Relaxed structures from a DFT study of interstitial H at the coincidence interface of Al-terminated θ-CuAl2(001) with Ti(0001)

They can include metastable forms and reference structures, such as a clean host or a free molecule. Learned potentials proposed many of the starting structures, and made any amorphous part.

A periodic cell (Al60Cu30HTi60), relaxed in r2SCAN with the first 33 atoms held:
151
Lattice="6.0007 6.0007 0 -12.0015 6.0007 0 -1.7239 -0.3663 21.6312" pbc="T T T"
Cu -4.832 5.656 0.276
Al -7.832 8.625 0.277
Al -4.163 10.399 0.41
Al -1.536 2.36 0.466
Ti 0.922 6.165 18.392
Ti -7.492 8.605 18.368
Ti -3.84 4.972 18.502
Ti -0.301 1.353 18.566
Ti -6.139 2.636 18.611
Ti 3.599 5.186 18.623
Ti -8.747 3.722 18.656
Ti -0.957 4.064 18.813
Ti -9.323 6.45 18.86
Ti -4.796 7.582 18.874
Ti 1.766 3.114 19.14
Ti -6.548 5.341 19.232
Ti -2.065 6.854 19.246
Ti -3.009 1.9 19.301
Ti -5.499 10.45 19.293
Cu -2.578 4.207 20.701
Cu 0.561 7.338 20.675
Cu -8.02 9.751 20.707
Al -4.906 3.702 20.839
Cu -11.01 6.674 20.825
Al 1.985 5.353 20.946
Al -6.831 7.6 20.859
Al -1.377 0.163 21.082
Al -0.518 2.738 21.098
Al -9.131 5.097 21.092
Al -7.426 2.849 21.201
Al -4.099 6.186 21.247
Cu -3.94 8.69 21.194
Al -0.828 5.589 21.53
Cu -3.825 7.807 1.308
Cu -6.867 10.854 1.303
Cu -1 4.828 1.385
Cu -10.014 7.782 1.393
Cu 2.046 7.754 1.378
Cu -6.721 4.522 1.487
Al -7.89 6.682 2.373
Al -5.978 8.688 2.455
Al 0.048 2.772 2.635
Al -2.998 3.808 2.574
Al 3.033 3.834 2.568
Al 1.083 5.738 2.639
Al -1.948 6.802 2.585
Al 4.119 6.766 2.621
Al -2.823 9.74 2.6
Al -10.812 5.702 2.664
Al -4.89 5.79 2.724
Al 0.036 8.606 2.713
Cu -6.88 10.735 3.719
Cu -3.894 1.764 3.774
Cu -6.926 4.791 3.845
Cu -0.955 4.783 3.766
Cu -9.893 7.757 3.773
Cu -3.955 7.839 3.77
Al -1.855 2.727 4.943
Al 3.046 5.684 4.927
Al -3.023 5.769 4.936
Al -7.879 8.74 4.942
Al 0.039 0.806 4.955
Al -4.863 3.825 4.977
Al 1.118 3.845 4.955
Al -8.945 5.75 5.01
Al 0.02 6.85 4.963
Al -5.995 6.866 5.005
Al -1.893 8.746 5.021
Al -4.87 9.843 4.977
Cu -3.899 1.753 6.148
Cu -0.968 4.821 6.136
Cu -6.892 10.763 6.149
Cu -6.902 4.778 6.237
Cu -9.94 7.795 6.175
Cu -3.95 7.838 6.198
Al -1.826 0.783 7.212
Al -1.91 6.907 7.233
Al -5.877 2.712 7.345
Al -0.021 2.8 7.277
Al 3.127 3.755 7.33
Al -3.054 3.879 7.264
Al 1.175 5.648 7.257
Al -10.888 5.776 7.396
Al -4.932 5.844 7.361
Al -7.875 6.842 7.373
Al -5.959 8.765 7.421
Al -2.916 9.849 7.457
Cu -3.728 1.662 8.533
Cu -1.07 4.987 8.526
Cu -10.016 7.843 8.621
Cu -6.818 4.699 8.697
Cu -3.899 7.857 8.695
Cu -6.887 10.8 8.662
Al -0.394 1.165 9.501
Al -1.489 8.302 9.532
Al 2.943 5.249 9.644
Al -3.457 5.646 9.664
Al -8.852 5.832 9.712
Al -4.76 10.024 9.679
Al -2.212 3.22 9.772
Al 0.583 3.682 9.801
Al 0.554 6.461 9.767
Al -5.965 6.804 9.849
Al -7.927 8.704 9.786
Al -4.992 3.27 9.948
Ti -3.269 1.276 11.392
Ti -1.42 5.455 11.351
Ti -10.32 7.741 11.4
Ti -7.044 4.335 11.507
Ti -3.274 8.156 11.482
Ti -6.764 11.573 11.562
Ti -7.805 6.969 11.93
Ti -5.946 8.886 11.853
Ti 1.287 4.991 11.969
Ti -0.876 2.493 12.06
Ti -3.495 3.902 12.082
Ti -9.792 4.864 12.143
H -1.787 7.112 12.114
Ti 0.001 7.662 12.12
Ti -4.846 6.107 12.348
Ti -8.467 9.601 12.38
Ti -5.616 3.434 14.041
Ti -0.981 4.492 14.003
Ti 3.784 5.712 13.999
Ti -2.105 6.976 13.963
Ti -3.17 2.213 14.088
Ti 1.457 3.309 14.1
Ti -9.439 6.849 14.067
Ti -4.518 8.123 14.132
Ti -5.749 10.574 14.073
Ti -8.345 3.62 14.217
Ti -6.859 5.771 14.158
Ti 1.145 6.061 14.419
Ti -0.073 1.186 14.466
Ti -7.197 8.358 14.533
Ti -3.575 4.881 14.687
Ti -0.293 7.565 16.034
Ti -8.691 9.931 16.118
Ti -9.852 5.043 16.22
Ti -1.465 2.747 16.34
Ti -5.091 6.354 16.353
Ti -3.032 0.597 16.501
Ti -6.671 4.169 16.573
Ti 0.719 4.217 16.622
Ti -1.739 5.43 16.637
Ti -7.728 6.595 16.647
Ti -10.23 7.71 16.621
Ti -5.411 8.997 16.643
Ti -4.157 3.004 16.692
Ti -12.516 5.412 16.67
Ti -2.911 7.897 16.689

A periodic cell (Al60Cu30HTi60), relaxed in r2SCAN with the first 33 atoms held:
151
Lattice="6.0007 6.0007 0 -12.0015 6.0007 0 -1.7239 -0.3663 21.6312" pbc="T T T"
Cu -4.832 5.656 0.276
Al -7.832 8.625 0.277
Al -4.163 10.399 0.41
Al -1.536 2.36 0.466
Ti 0.922 6.165 18.392
Ti -7.492 8.605 18.368
Ti -3.84 4.972 18.502
Ti -0.301 1.353 18.566
Ti -6.139 2.636 18.611
Ti 3.599 5.186 18.623
Ti -8.747 3.722 18.656
Ti -0.957 4.064 18.813
Ti -9.323 6.45 18.86
Ti -4.796 7.582 18.874
Ti 1.766 3.114 19.14
Ti -6.548 5.341 19.232
Ti -2.065 6.854 19.246
Ti -3.009 1.9 19.301
Ti -5.499 10.45 19.293
Cu -2.578 4.207 20.701
Cu 0.561 7.338 20.675
Cu -8.02 9.751 20.707
Al -4.906 3.702 20.839
Cu -11.01 6.674 20.825
Al 1.985 5.353 20.946
Al -6.831 7.6 20.859
Al -1.377 0.163 21.082
Al -0.518 2.738 21.098
Al -9.131 5.097 21.092
Al -7.426 2.849 21.201
Al -4.099 6.186 21.247
Cu -3.94 8.69 21.194
Al -0.828 5.589 21.53
Cu -3.825 7.805 1.309
Cu -6.868 10.85 1.305
Cu -1.004 4.825 1.385
Cu 2.048 7.745 1.379
Cu -10.015 7.779 1.393
Cu -6.725 4.519 1.489
Al -7.892 6.677 2.376
Al -5.979 8.682 2.456
Al 0.047 2.767 2.636
Al -3.001 3.801 2.575
Al 3.033 3.828 2.572
Al 1.082 5.732 2.64
Al -1.95 6.798 2.588
Al 4.119 6.761 2.624
Al -2.827 9.735 2.603
Al -10.815 5.698 2.666
Al -4.895 5.785 2.726
Al 0.035 8.602 2.714
Cu -6.88 10.728 3.723
Cu -3.897 1.757 3.777
Cu -0.958 4.777 3.766
Cu -9.895 7.75 3.774
Cu -3.959 7.832 3.772
Cu -6.929 4.782 3.851
Al -1.858 2.718 4.944
Al 3.046 5.676 4.929
Al -3.029 5.76 4.934
Al -7.88 8.732 4.946
Al 0.038 0.798 4.959
Al -4.868 3.815 4.984
Al 1.117 3.837 4.955
Al -8.947 5.742 5.013
Al 0.016 6.843 4.965
Al -5.999 6.856 5.01
Al -1.9 8.739 5.026
Al -4.871 9.834 4.982
Cu -0.972 4.811 6.136
Cu -3.901 1.743 6.152
Cu -6.909 4.765 6.247
Cu -9.942 7.787 6.176
Cu -3.958 7.829 6.204
Cu -6.89 10.753 6.155
Al -1.827 0.77 7.214
Al -1.923 6.893 7.225
Al -5.888 2.692 7.349
Al -0.024 2.789 7.273
Al 3.131 3.748 7.338
Al -3.061 3.87 7.266
Al 1.176 5.634 7.253
Al -10.878 5.763 7.396
Al -4.944 5.837 7.363
Al -7.877 6.834 7.373
Al -5.959 8.756 7.434
Al -2.907 9.819 7.477
Cu -3.723 1.651 8.536
Cu -1.075 4.984 8.524
Cu -10.019 7.838 8.62
Cu -6.821 4.664 8.711
Cu -3.91 7.843 8.719
Cu -6.876 10.792 8.672
Al -0.4 1.167 9.503
Al -1.482 8.208 9.558
Al 2.963 5.256 9.661
Al -3.491 5.623 9.661
Al -8.846 5.847 9.721
Al -4.731 10.029 9.684
Al -2.219 3.227 9.782
Al 0.582 3.678 9.79
Al 0.57 6.431 9.763
Al -5.993 6.786 9.844
Al -7.934 8.701 9.79
Al -5.003 3.242 9.951
Ti -3.294 1.29 11.415
Ti -1.452 5.499 11.356
Ti -10.324 7.759 11.41
Ti -7.047 4.334 11.492
Ti -3.222 8.142 11.541
Ti -6.746 11.582 11.575
Ti -5.924 8.879 11.837
Ti -7.803 6.981 11.938
Ti 1.278 4.971 11.971
Ti -0.884 2.499 12.062
Ti -3.508 3.927 12.079
Ti -0.025 7.599 12.084
Ti -9.797 4.898 12.155
Ti -4.849 6.118 12.348
Ti -8.452 9.613 12.38
H -1.52 8.698 12.716
Ti -2.088 6.979 13.917
Ti -5.607 3.412 14.031
Ti -0.973 4.51 13.993
Ti 3.788 5.723 13.998
Ti -3.158 2.232 14.106
Ti 1.465 3.312 14.1
Ti -9.431 6.857 14.082
Ti -4.52 8.12 14.142
Ti -5.747 10.57 14.078
Ti -8.366 3.636 14.225
Ti -6.856 5.768 14.159
Ti 1.157 6.062 14.417
Ti -0.066 1.186 14.459
Ti -7.196 8.362 14.531
Ti -3.578 4.896 14.675
Ti -0.293 7.557 16.037
Ti -8.688 9.936 16.118
Ti -9.862 5.051 16.236
Ti -1.458 2.751 16.336
Ti -5.098 6.349 16.358
Ti -3.031 0.604 16.505
Ti -6.676 4.163 16.562
Ti 0.723 4.224 16.621
Ti -1.741 5.424 16.624
Ti -7.73 6.595 16.648
Ti -10.231 7.717 16.625
Ti -5.412 8.997 16.646
Ti -4.16 3.013 16.683
Ti -12.519 5.417 16.671
Ti -2.915 7.889 16.681

A periodic cell (Al60Cu30HTi60), relaxed in r2SCAN with the first 33 atoms held:
151
Lattice="6.0007 6.0007 0 -12.0015 6.0007 0 -1.7239 -0.3663 21.6312" pbc="T T T"
Cu -4.832 5.656 0.276
Al -7.832 8.625 0.277
Al -4.163 10.399 0.41
Al -1.536 2.36 0.466
Ti 0.922 6.165 18.392
Ti -7.492 8.605 18.368
Ti -3.84 4.972 18.502
Ti -0.301 1.353 18.566
Ti -6.139 2.636 18.611
Ti 3.599 5.186 18.623
Ti -8.747 3.722 18.656
Ti -0.957 4.064 18.813
Ti -9.323 6.45 18.86
Ti -4.796 7.582 18.874
Ti 1.766 3.114 19.14
Ti -6.548 5.341 19.232
Ti -2.065 6.854 19.246
Ti -3.009 1.9 19.301
Ti -5.499 10.45 19.293
Cu -2.578 4.207 20.701
Cu 0.561 7.338 20.675
Cu -8.02 9.751 20.707
Al -4.906 3.702 20.839
Cu -11.01 6.674 20.825
Al 1.985 5.353 20.946
Al -6.831 7.6 20.859
Al -1.377 0.163 21.082
Al -0.518 2.738 21.098
Al -9.131 5.097 21.092
Al -7.426 2.849 21.201
Al -4.099 6.186 21.247
Cu -3.94 8.69 21.194
Al -0.828 5.589 21.53
Cu -3.828 7.812 1.311
Cu -6.871 10.858 1.299
Cu -1.013 4.836 1.383
Cu -10.017 7.785 1.39
Cu 2.033 7.77 1.377
Cu -6.725 4.526 1.492
Al -7.895 6.686 2.378
Al -5.982 8.693 2.457
Al 0.042 2.78 2.631
Al -3.01 3.819 2.574
Al 3.023 3.843 2.558
Al 1.074 5.75 2.639
Al -1.956 6.809 2.589
Al 4.109 6.772 2.617
Al -2.828 9.744 2.606
Al -10.817 5.707 2.66
Al -4.903 5.804 2.728
Al 0.026 8.613 2.724
Cu -6.888 10.741 3.711
Cu -3.9 1.774 3.776
Cu -0.962 4.79 3.765
Cu -9.901 7.765 3.768
Cu -3.962 7.847 3.778
Cu -6.934 4.797 3.855
Al 0.032 0.815 4.946
Al -1.863 2.737 4.945
Al 1.111 3.855 4.949
Al 3.035 5.693 4.92
Al -3.034 5.775 4.936
Al -7.886 8.746 4.935
Al -4.872 3.833 4.988
Al -8.954 5.757 5.013
Al -6.003 6.871 5.018
Al 0.013 6.86 4.968
Al -1.905 8.759 5.035
Al -4.877 9.852 4.978
Cu -0.974 4.831 6.136
Cu -6.904 10.769 6.135
Cu -3.905 1.765 6.155
Cu -9.947 7.808 6.166
Cu -3.962 7.85 6.211
Cu -6.915 4.782 6.253
Al -1.823 0.795 7.187
Al -1.923 6.915 7.216
Al -0.021 2.816 7.274
Al 3.122 3.763 7.33
Al -3.056 3.895 7.272
Al 1.177 5.659 7.255
Al -5.883 2.716 7.358
Al -10.903 5.793 7.38
Al -4.947 5.851 7.378
Al -7.882 6.855 7.367
Al -5.969 8.775 7.421
Al -2.915 9.844 7.504
Cu -3.7 1.673 8.541
Cu -1.058 5.019 8.526
Cu -10.033 7.857 8.612
Cu -6.898 10.812 8.637
Cu -6.829 4.678 8.718
Cu -3.915 7.867 8.717
Al -0.441 1.184 9.501
Al -1.46 8.177 9.566
Al 2.974 5.246 9.675
Al -3.471 5.649 9.674
Al -8.873 5.866 9.696
Al -4.803 10.052 9.676
Al -2.208 3.265 9.79
Al 0.586 3.691 9.802
Al 0.607 6.442 9.779
Al -7.916 8.694 9.781
Al -5.968 6.776 9.871
Al -4.984 3.257 9.96
H -8.713 3.757 11.104
Ti -3.252 1.296 11.408
Ti -1.429 5.535 11.362
Ti -10.328 7.728 11.384
Ti -7.005 4.316 11.512
Ti -3.23 8.034 11.52
Ti -6.714 11.576 11.572
Ti -7.814 6.958 11.928
Ti -5.923 8.855 11.858
Ti 1.303 4.989 11.981
Ti -0.868 2.518 12.067
Ti -3.484 3.939 12.089
Ti -9.794 4.858 12.145
Ti 0.005 7.618 12.121
Ti -4.888 6.09 12.392
Ti -8.448 9.591 12.374
Ti -2.082 6.991 13.921
Ti -5.611 3.43 14.034
Ti -0.968 4.522 14
Ti 3.785 5.711 13.992
Ti -3.155 2.227 14.102
Ti 1.459 3.31 14.096
Ti -9.454 6.852 14.059
Ti -4.513 8.117 14.145
Ti -5.753 10.56 14.078
Ti -6.886 5.755 14.171
Ti -8.353 3.61 14.256
Ti 1.159 6.068 14.425
Ti -0.076 1.177 14.458
Ti -7.197 8.346 14.53
Ti -3.565 4.894 14.69
Ti -0.293 7.563 16.032
Ti -8.685 9.931 16.115
Ti -9.858 5.048 16.228
Ti -1.455 2.753 16.332
Ti -5.105 6.347 16.352
Ti -3.023 0.602 16.505
Ti -6.671 4.163 16.578
Ti 0.727 4.222 16.622
Ti -1.733 5.424 16.635
Ti -10.232 7.715 16.619
Ti -5.412 8.993 16.645
Ti -4.154 3.006 16.69
Ti -12.515 5.412 16.673
Ti -7.733 6.592 16.652
Ti -2.916 7.882 16.688

A periodic cell (Al60Cu30HTi60), relaxed in r2SCAN with the first 33 atoms held:
151
Lattice="6.0007 6.0007 0 -12.0015 6.0007 0 -1.7239 -0.3663 21.6312" pbc="T T T"
Cu -4.832 5.656 0.276
Al -7.832 8.625 0.277
Al -4.163 10.399 0.41
Al -1.536 2.36 0.466
Ti 0.922 6.165 18.392
Ti -7.492 8.605 18.368
Ti -3.84 4.972 18.502
Ti -0.301 1.353 18.566
Ti -6.139 2.636 18.611
Ti 3.599 5.186 18.623
Ti -8.747 3.722 18.656
Ti -0.957 4.064 18.813
Ti -9.323 6.45 18.86
Ti -4.796 7.582 18.874
Ti 1.766 3.114 19.14
Ti -6.548 5.341 19.232
Ti -2.065 6.854 19.246
Ti -3.009 1.9 19.301
Ti -5.499 10.45 19.293
Cu -2.578 4.207 20.701
Cu 0.561 7.338 20.675
Cu -8.02 9.751 20.707
Al -4.906 3.702 20.839
Cu -11.01 6.674 20.825
Al 1.985 5.353 20.946
Al -6.831 7.6 20.859
Al -1.377 0.163 21.082
Al -0.518 2.738 21.098
Al -9.131 5.097 21.092
Al -7.426 2.849 21.201
Al -4.099 6.186 21.247
Cu -3.94 8.69 21.194
Al -0.828 5.589 21.53
Cu -3.82 7.807 1.308
Cu -6.861 10.853 1.303
Cu -0.986 4.822 1.385
Cu -10.009 7.783 1.392
Cu 2.051 7.752 1.377
Cu -6.72 4.522 1.488
Al -7.884 6.679 2.373
Al -5.971 8.685 2.452
Al 0.053 2.765 2.637
Al -2.988 3.806 2.572
Al 3.044 3.832 2.571
Al 1.095 5.737 2.639
Al -1.941 6.799 2.579
Al 4.126 6.763 2.62
Al -2.819 9.74 2.601
Al -10.806 5.704 2.663
Al -4.884 5.786 2.724
Al 0.043 8.607 2.714
Cu -6.868 10.734 3.72
Cu -3.885 1.764 3.773
Cu -6.918 4.787 3.849
Cu -0.944 4.783 3.765
Cu -9.882 7.755 3.772
Cu -3.947 7.835 3.768
Al -1.843 2.726 4.941
Al 3.058 5.684 4.927
Al -3.014 5.764 4.93
Al -7.865 8.737 4.94
Al 0.054 0.806 4.956
Al -4.857 3.822 4.981
Al 1.131 3.842 4.951
Al -8.933 5.748 5.012
Al -5.986 6.859 5.01
Al 0.03 6.851 4.962
Al -1.886 8.746 5.023
Al -4.856 9.84 4.976
Cu -3.886 1.755 6.146
Cu -0.952 4.819 6.133
Cu -6.875 10.762 6.147
Cu -6.895 4.77 6.248
Cu -9.926 7.793 6.174
Cu -3.941 7.832 6.196
Al -1.807 0.788 7.207
Al 1.197 5.649 7.248
Al -1.902 6.903 7.218
Al -0.002 2.802 7.278
Al 3.146 3.752 7.328
Al -3.038 3.885 7.261
Al -5.869 2.705 7.353
Al -10.855 5.766 7.394
Al -4.929 5.838 7.362
Al -7.861 6.837 7.376
Al -5.946 8.758 7.416
Al -2.89 9.816 7.482
Cu -3.706 1.679 8.525
Cu -1.048 5.001 8.523
Cu -9.99 7.846 8.619
Cu -6.864 10.802 8.645
Cu -6.811 4.671 8.717
Cu -3.894 7.838 8.7
Al -0.367 1.155 9.498
Al 2.977 5.268 9.63
Al -1.462 8.2 9.565
Al -3.471 5.627 9.664
Al -8.862 5.825 9.703
Al -4.75 9.994 9.682
Al -2.186 3.228 9.766
Al 0.597 3.686 9.799
Al 0.612 6.45 9.765
Al -5.967 6.794 9.843
Al -7.904 8.727 9.805
Al -4.98 3.262 9.965
Ti -1.402 5.567 11.311
Ti -3.258 1.299 11.393
Ti -10.292 7.765 11.399
Ti -7.057 4.307 11.503
Ti -3.227 8.115 11.527
Ti -6.776 11.512 11.522
Ti -7.803 6.942 11.921
Ti -5.915 8.848 11.863
Ti -0.822 2.391 12.033
Ti 1.377 4.983 11.952
Ti -3.475 3.94 12.095
Ti -9.8 4.875 12.141
Ti -0.014 7.639 12.1
H -1.614 4.049 12.333
Ti -4.848 6.104 12.359
Ti -8.428 9.564 12.416
Ti -2.093 6.984 13.917
Ti -5.618 3.418 14.036
Ti -0.994 4.518 14.026
Ti 3.786 5.721 13.982
Ti -3.162 2.228 14.113
Ti 1.45 3.315 14.094
Ti -9.432 6.857 14.071
Ti -4.51 8.117 14.15
Ti -5.755 10.568 14.069
Ti -8.346 3.621 14.183
Ti -6.86 5.764 14.163
Ti 1.148 6.069 14.398
Ti -0.07 1.188 14.474
Ti -7.181 8.344 14.553
Ti -3.604 4.901 14.713
Ti -0.295 7.553 16.027
Ti -8.687 9.934 16.109
Ti -9.85 5.04 16.206
Ti -1.464 2.755 16.347
Ti -5.109 6.353 16.373
Ti -3.03 0.597 16.5
Ti -6.679 4.16 16.567
Ti 0.719 4.229 16.615
Ti -1.743 5.43 16.642
Ti -10.228 7.714 16.624
Ti -4.161 3.001 16.698
Ti -12.513 5.413 16.669
Ti -7.733 6.59 16.653
Ti -2.916 7.894 16.684
Ti -5.408 9.001 16.652

A periodic cell (Al60Cu30HTi60), relaxed in r2SCAN with the first 33 atoms held:
151
Lattice="6.0007 6.0007 0 -12.0015 6.0007 0 -1.7239 -0.3663 21.6312" pbc="T T T"
Cu -4.832 5.656 0.276
Al -7.832 8.625 0.277
Al -4.163 10.399 0.41
Al -1.536 2.36 0.466
Ti 0.922 6.165 18.392
Ti -7.492 8.605 18.368
Ti -3.84 4.972 18.502
Ti -0.301 1.353 18.566
Ti -6.139 2.636 18.611
Ti 3.599 5.186 18.623
Ti -8.747 3.722 18.656
Ti -0.957 4.064 18.813
Ti -9.323 6.45 18.86
Ti -4.796 7.582 18.874
Ti 1.766 3.114 19.14
Ti -6.548 5.341 19.232
Ti -2.065 6.854 19.246
Ti -3.009 1.9 19.301
Ti -5.499 10.45 19.293
Cu -2.578 4.207 20.701
Cu 0.561 7.338 20.675
Cu -8.02 9.751 20.707
Al -4.906 3.702 20.839
Cu -11.01 6.674 20.825
Al 1.985 5.353 20.946
Al -6.831 7.6 20.859
Al -1.377 0.163 21.082
Al -0.518 2.738 21.098
Al -9.131 5.097 21.092
Al -7.426 2.849 21.201
Al -4.099 6.186 21.247
Cu -3.94 8.69 21.194
Al -0.828 5.589 21.53
Cu -3.817 7.797 1.306
Cu -6.859 10.84 1.309
Cu -0.98 4.808 1.388
Cu 2.072 7.718 1.383
Cu -10.005 7.771 1.397
Cu -6.717 4.51 1.486
Al -7.879 6.668 2.378
Al -5.968 8.671 2.454
Al 0.062 2.754 2.64
Al -2.979 3.782 2.579
Al 3.051 3.81 2.586
Al 1.101 5.715 2.643
Al 4.141 6.749 2.631
Al -1.932 6.787 2.579
Al -2.817 9.727 2.597
Al -10.807 5.687 2.671
Al -4.875 5.761 2.721
Al 0.056 8.591 2.707
Cu -6.864 10.711 3.732
Cu -3.879 1.741 3.781
Cu -6.913 4.766 3.845
Cu -0.938 4.766 3.769
Cu -9.88 7.733 3.782
Cu -3.944 7.816 3.761
Al -1.836 2.703 4.946
Al -3.007 5.739 4.926
Al 3.062 5.655 4.93
Al 0.058 0.774 4.971
Al -4.849 3.796 4.983
Al 1.137 3.82 4.96
Al -8.93 5.723 5.013
Al -5.986 6.84 4.999
Al 0.04 6.829 4.97
Al -7.868 8.716 4.96
Al -1.879 8.72 5.011
Al -4.853 9.817 4.983
Cu -0.948 4.796 6.14
Cu -3.877 1.73 6.159
Cu -6.887 4.748 6.238
Cu -9.929 7.762 6.187
Cu -3.938 7.803 6.181
Cu -6.869 10.729 6.172
Al -1.808 0.745 7.192
Al -1.894 6.885 7.212
Al -0.001 2.78 7.278
Al -3.031 3.863 7.266
Al 1.204 5.625 7.266
Al -5.858 2.678 7.355
Al 3.139 3.729 7.362
Al -10.857 5.726 7.434
Al -4.925 5.814 7.351
Al -7.86 6.813 7.37
Al -5.948 8.724 7.419
Al -2.87 9.781 7.454
Cu -1.038 4.991 8.525
Cu -3.673 1.651 8.551
Cu -10.028 7.794 8.631
Cu -6.79 4.645 8.705
Cu -3.881 7.796 8.669
Cu -6.842 10.762 8.706
Al -0.511 1.212 9.494
Al -1.481 8.206 9.571
Al 2.997 5.277 9.68
Al -3.512 5.626 9.683
Al -8.811 5.784 9.699
Al -4.691 9.905 9.661
Al -2.229 3.289 9.804
Al 0.623 3.683 9.798
Al 0.592 6.452 9.768
Al -5.989 6.796 9.845
Al -7.963 8.679 9.784
Al -4.992 3.239 9.959
H -10.926 5.947 11.076
Ti -3.271 1.314 11.421
Ti -1.447 5.549 11.357
Ti -10.374 7.69 11.396
Ti -7.044 4.317 11.51
Ti -3.252 8.112 11.536
Ti -6.707 11.638 11.593
Ti -7.836 6.976 11.924
Ti -5.971 8.872 11.851
Ti 1.271 5.011 11.984
Ti -0.897 2.587 12.084
Ti -3.511 3.958 12.091
Ti -0.022 7.635 12.11
Ti -9.824 4.886 12.151
Ti -4.885 6.129 12.368
Ti -8.477 9.623 12.364
Ti -2.096 7.007 13.912
Ti -5.613 3.437 14.033
Ti -0.974 4.554 14.004
Ti 3.78 5.728 14.002
Ti -3.162 2.247 14.111
Ti 1.447 3.321 14.095
Ti -9.443 6.858 14.08
Ti -4.523 8.135 14.14
Ti -5.762 10.567 14.088
Ti -8.344 3.624 14.206
Ti -6.873 5.775 14.159
Ti -0.08 1.191 14.447
Ti 1.159 6.085 14.425
Ti -7.21 8.365 14.518
Ti -3.574 4.911 14.689
Ti -0.299 7.569 16.03
Ti -8.69 9.937 16.117
Ti -9.853 5.042 16.22
Ti -1.456 2.762 16.331
Ti -5.106 6.353 16.358
Ti -3.025 0.611 16.511
Ti -6.681 4.17 16.572
Ti 0.725 4.23 16.622
Ti -1.737 5.433 16.64
Ti -7.735 6.601 16.644
Ti -10.237 7.716 16.619
Ti -5.419 8.999 16.646
Ti -4.159 3.016 16.688
Ti -12.515 5.419 16.672
Ti -2.921 7.894 16.681

A periodic cell (Al60Cu30HTi60), relaxed in r2SCAN with the first 33 atoms held:
151
Lattice="6.0007 6.0007 0 -12.0015 6.0007 0 -1.7239 -0.3663 21.6312" pbc="T T T"
Cu -4.832 5.656 0.276
Al -7.832 8.625 0.277
Al -4.163 10.399 0.41
Al -1.536 2.36 0.466
Ti 0.922 6.165 18.392
Ti -7.492 8.605 18.368
Ti -3.84 4.972 18.502
Ti -0.301 1.353 18.566
Ti -6.139 2.636 18.611
Ti 3.599 5.186 18.623
Ti -8.747 3.722 18.656
Ti -0.957 4.064 18.813
Ti -9.323 6.45 18.86
Ti -4.796 7.582 18.874
Ti 1.766 3.114 19.14
Ti -6.548 5.341 19.232
Ti -2.065 6.854 19.246
Ti -3.009 1.9 19.301
Ti -5.499 10.45 19.293
Cu -2.578 4.207 20.701
Cu 0.561 7.338 20.675
Cu -8.02 9.751 20.707
Al -4.906 3.702 20.839
Cu -11.01 6.674 20.825
Al 1.985 5.353 20.946
Al -6.831 7.6 20.859
Al -1.377 0.163 21.082
Al -0.518 2.738 21.098
Al -9.131 5.097 21.092
Al -7.426 2.849 21.201
Al -4.099 6.186 21.247
Cu -3.94 8.69 21.194
Al -0.828 5.589 21.53
Cu -3.83 7.803 1.309
Cu -6.876 10.85 1.302
Cu -1.017 4.825 1.385
Cu 2.041 7.741 1.378
Cu -10.022 7.776 1.393
Cu -6.731 4.517 1.488
Al -7.901 6.675 2.374
Al -5.986 8.682 2.452
Al 0.039 2.765 2.636
Al -3.015 3.798 2.571
Al 3.02 3.825 2.568
Al 1.068 5.729 2.64
Al -1.96 6.796 2.591
Al 4.109 6.762 2.623
Al -2.835 9.731 2.603
Al -10.824 5.695 2.664
Al -4.906 5.784 2.725
Al 0.025 8.599 2.71
Cu -6.894 10.725 3.717
Cu -3.91 1.753 3.776
Cu -6.941 4.779 3.849
Cu -0.973 4.772 3.766
Cu -9.905 7.746 3.774
Cu -3.971 7.83 3.772
Al -1.874 2.713 4.942
Al 3.029 5.671 4.924
Al -3.044 5.756 4.934
Al -7.893 8.727 4.941
Al 0.023 0.796 4.952
Al -4.883 3.81 4.982
Al 1.101 3.832 4.957
Al -8.962 5.736 5.011
Al -0.001 6.835 4.962
Al -6.015 6.855 5.003
Al -1.917 8.734 5.027
Al -4.887 9.832 4.982
Cu -0.993 4.804 6.137
Cu -6.911 10.751 6.146
Cu -3.919 1.734 6.15
Cu -6.929 4.757 6.245
Cu -9.955 7.779 6.176
Cu -3.976 7.828 6.208
Al -1.839 0.769 7.21
Al -1.949 6.883 7.228
Al -5.911 2.675 7.336
Al -0.038 2.783 7.272
Al 3.112 3.742 7.327
Al -3.083 3.854 7.264
Al 1.151 5.622 7.255
Al -4.968 5.835 7.343
Al -10.896 5.756 7.384
Al -7.893 6.826 7.376
Al -5.977 8.754 7.428
Al -2.93 9.809 7.484
Cu -3.743 1.619 8.533
Cu -1.107 4.973 8.529
Cu -10.028 7.831 8.621
Cu -6.83 4.647 8.707
Cu -3.931 7.84 8.743
Cu -6.909 10.794 8.656
Al -0.4 1.15 9.502
Al -3.538 5.555 9.595
Al -1.478 8.198 9.55
Al 2.921 5.205 9.66
Al -8.845 5.828 9.727
Al -4.788 10.062 9.678
Al -2.232 3.193 9.784
Al 0.543 3.658 9.794
Al 0.548 6.41 9.778
Al -6.012 6.761 9.843
Al -7.932 8.69 9.786
Al -5.019 3.197 9.939
Ti -1.533 5.532 11.333
Ti -3.289 1.236 11.411
Ti -10.329 7.759 11.413
Ti -7.042 4.309 11.515
Ti -3.25 8.31 11.493
Ti -6.77 11.572 11.57
Ti -5.931 8.848 11.845
Ti -7.811 6.98 11.943
Ti 1.224 4.944 11.977
Ti -0.902 2.484 12.064
Ti -3.568 3.864 12.081
Ti 0.009 7.622 12.119
Ti -9.794 4.929 12.158
H -2.812 6.663 12.204
Ti -4.699 6.15 12.306
Ti -8.459 9.616 12.378
Ti -2.097 7.019 13.9
Ti -5.613 3.429 14.041
Ti -0.969 4.532 13.974
Ti 3.793 5.726 14
Ti -3.16 2.222 14.105
Ti 1.47 3.305 14.1
Ti -6.794 5.802 14.13
Ti -9.402 6.857 14.099
Ti -5.747 10.572 14.071
Ti -8.323 3.668 14.193
Ti -4.507 8.157 14.153
Ti 1.169 6.055 14.424
Ti -0.049 1.181 14.453
Ti -7.185 8.374 14.538
Ti -3.559 4.884 14.701
Ti -0.287 7.569 16.03
Ti -8.686 9.934 16.118
Ti -9.849 5.038 16.223
Ti -1.45 2.76 16.319
Ti -5.08 6.357 16.364
Ti -3.021 0.605 16.509
Ti -6.662 4.174 16.564
Ti 0.728 4.22 16.622
Ti -1.726 5.436 16.633
Ti -7.719 6.593 16.644
Ti -10.223 7.71 16.627
Ti -4.149 3.004 16.7
Ti -12.513 5.418 16.669
Ti -2.904 7.904 16.686
Ti -5.407 8.997 16.652
